Computed properties of MgZnLa4N4 (Cmmm)

This crystal was built from MgLa2N2 (I4/mmm; itself a constructed crystal) by replacing 50% of the Mg by Zn in an ordered pattern.

Method
We optimised the atoms and lattice with plane-wave r2SCAN in our DFT code, keeping the symmetry. For comparison we relaxed it with the hybrid HSE06 (our DFT code) and PBEsol (our DFT code).

Computing times, on virtual CPUs of a shared AMD EPYC server
Method | k-points | One run
r2SCAN (our DFT code) | 7×6×7 | 87 s on 1 CPU
PBEsol (our DFT code) | 7×6×7 | 60 s on 1 CPU
TASK (VASP) | 7×6×7 | not given
LAK (VASP) | 7×6×7 | not given
HSE06 (our DFT code) | 7×6×7 | 58 s on 8 CPUs
One run is the wall time to compute the 10-atom cell from scratch, at fixed geometry with those k-points, plus any analysis of its bands, orbitals and charges, which differs between methods.

A machine-learned potential finds that this structure, once disturbed, distorts and gains at least 7 meV per atom. HSE06 tends to make a metal's bands too wide and its moments too large, so a GGA is often nearer to measurement. The density of states is a broadened average over interpolated bands, and can be 20% or more from the value at the Fermi level itself. The k-mesh alone can make changes of about 3% in the density of states, so its trend here is hardly resolved.

Structure
data_MgZnLa4N4
_symmetry_space_group_name_H-M 'Cmmm'
_symmetry_Int_Tables_number 65
_cell_length_a 5.33
_cell_length_b 13.159
_cell_length_c 5.334
_cell_angle_alpha 90
_cell_angle_beta 90
_cell_angle_gamma 90
loop_
_atom_site_label
_atom_site_fract_x
_atom_site_fract_y
_atom_site_fract_z
N1 0 0.1566 0
N2 0 0.3386 0.5
Zn1 0 0 0
Mg1 0 0.5 0.5
La1 0 0.3441 0
La2 0 0.1545 0.5

Properties
Property | Method and value
Formation energy (eV/atom) | r2SCAN gives −1.130, HSE06 gives −1.002, PBEsol gives −1.051
Volume per atom (Å³) | r2SCAN gives 18.71, HSE06 gives 18.64, PBEsol gives 18.11
Bulk modulus (GPa) | HSE06 gives 100, PBEsol gives 101
Density of states within 0.4 eV of E_F (states/eV per atom) | r2SCAN gives 0.32, HSE06 gives 0.26, PBEsol gives 0.34

It has no band gap in r2SCAN. It has none in HSE06 either.

Stability
At 0 K, r2SCAN finds it unstable, with imaginary vibration at the zone centre (down to 54i cm⁻¹), though PBEsol finds no imaginary vibration at the zone centre.